Relaxed point defects in Sc2MoO6 (P42/mnm)

Each is one defect in a periodic cell, named by the atoms that it adds and removes. Nearby atoms may have rearranged, and its site needn't be the most stable one. Unless it was free, the lattice is the bulk crystal's, which may come from another functional.

Sc in place of one Mo atom (Mo15O96Sc33, charge -3), relaxed in r2SCAN:
144
Lattice="0 9.5051 -9.3078 9.5051 0 -9.3078 -9.5051 0 -9.3078" pbc="T T T"
O -1.482 8.022 -24.655
O -1.005 5.76 -23.268
Mo 2.376 7.129 -23.267
O -3.744 8.5 -23.267
O 1.033 8.472 -23.225
O 1.489 6.209 -21.831
O -1.474 8.031 -21.84
O 3.297 8.016 -21.831
Sc 0.001 4.769 -21.718
Sc 4.736 9.504 -21.718
Sc -2.378 7.126 -20.167
Sc 2.381 7.123 -20.16
O 0.906 3.876 -20.047
O -0.9 5.665 -20.038
O 3.85 5.655 -20.041
O -3.839 8.605 -20.039
O 0.904 8.602 -20.036
O 5.629 8.599 -20.046
O -1.347 3.399 -18.615
Mo -0.001 4.742 -18.615
O -3.38 6.125 -18.615
O 1.369 6.124 -18.616
O -1.36 8.145 -18.616
O 3.381 8.136 -18.615
O -6.105 8.157 -18.615
Mo -4.763 9.503 -18.616
O -3.849 3.849 -17.2
O 0.907 3.876 -17.185
O -5.656 5.655 -17.2
O -0.9 5.665 -17.192
O 3.85 5.655 -17.19
O -3.839 8.605 -17.193
O 0.904 8.602 -17.195
O 5.63 8.599 -17.185
Sc 2.348 2.347 -17.097
Sc -2.378 7.126 -17.064
Sc 2.381 7.123 -17.071
Sc 7.158 7.158 -17.097
O -0.952 0.951 -17.019
Sc -2.33 2.329 -17.047
Sc -7.176 7.175 -17.047
O -8.554 8.553 -17.019
Sc 0 0 -15.559
Sc -4.753 4.753 -15.523
Sc 0.002 4.769 -15.512
Sc 4.753 4.752 -15.507
Sc 4.736 9.503 -15.512
O -3.307 1.49 -15.353
O -6.225 3.279 -15.398
O -1.489 3.306 -15.353
O 3.285 3.284 -15.357
O -8.015 6.198 -15.353
O -3.279 6.226 -15.398
O 1.489 6.208 -15.4
O 6.221 6.22 -15.358
O -6.198 8.015 -15.353
O -1.474 8.031 -15.391
O 3.297 8.015 -15.4
O 1.482 1.482 -15.348
O 3.745 1.005 -13.96
Mo -2.376 2.376 -13.96
Mo 2.383 2.382 -13.974
O 1.006 3.744 -13.959
O -3.752 3.752 -13.954
O 5.753 3.752 -13.969
O -5.753 5.752 -13.954
O -1.005 5.76 -13.964
O 3.753 5.752 -13.969
Mo 2.377 7.128 -13.964
Mo 7.122 7.122 -13.974
O -3.744 8.5 -13.963
O 1.033 8.472 -14.006
O -1.033 1.032 -13.917
Mo -7.122 2.383 -13.949
Mo -2.383 7.122 -13.949
O 6.198 1.49 -12.57
O -6.22 3.284 -12.565
O 8.016 3.307 -12.57
O -3.284 6.22 -12.566
O 1.49 6.198 -12.57
O -1.482 8.022 -12.575
O 3.307 8.015 -12.57
O -3.296 1.489 -12.523
O 1.474 1.474 -12.533
O -1.489 3.296 -12.523
O 3.28 3.279 -12.525
O 6.226 6.226 -12.525
Sc -4.736 0.001 -12.411
Sc 0 0 -12.408
Sc -0.001 4.736 -12.411
Sc -4.752 4.752 -12.416
Sc 4.753 4.752 -12.4
O 8.554 0.951 -10.904
Sc 7.176 2.329 -10.876
Sc -2.381 2.381 -10.852
Sc 2.378 2.378 -10.859
Sc 2.33 7.175 -10.876
O 0.952 8.554 -10.904
Sc -7.158 2.347 -10.825
Sc -2.347 7.157 -10.826
O -5.629 0.906 -10.738
O -0.903 0.903 -10.728
O 3.839 0.9 -10.731
O -3.849 3.85 -10.734
O 0.9 3.839 -10.731
O 5.656 3.849 -10.723
O -0.906 5.629 -10.738
O 3.849 5.655 -10.723
Mo 0 0 -9.308
Mo 4.763 0.001 -9.307
O 6.105 1.348 -9.308
O -3.381 1.368 -9.308
O 1.36 1.36 -9.307
O -8.029 1.476 -9.307
O -6.101 3.403 -9.308
O -1.368 3.38 -9.307
O 3.381 3.38 -9.308
Mo -4.752 4.752 -9.308
Mo 0.002 4.763 -9.308
Mo 4.753 4.752 -9.308
O -3.403 6.102 -9.307
O 1.348 6.105 -9.308
O -1.476 8.028 -9.308
O -5.629 0.906 -7.877
O -0.903 0.903 -7.887
O 3.839 0.9 -7.884
O -3.849 3.849 -7.882
O 0.901 3.839 -7.885
O -0.906 5.629 -7.877
Sc -2.381 2.381 -7.763
Sc 2.379 2.378 -7.756
Sc -4.736 0.001 -6.205
Sc 0 0 -6.207
Sc -0.001 4.736 -6.205
O -3.296 1.489 -6.092
O 1.474 1.474 -6.083
O -1.488 3.296 -6.092
O -1.033 1.032 -4.698
O 3.744 1.005 -4.656
Mo -2.376 2.376 -4.656
O 1.006 3.744 -4.655
O 1.482 1.482 -3.268
Sc 0 -0.001 -3.056
Sc 0 0 0
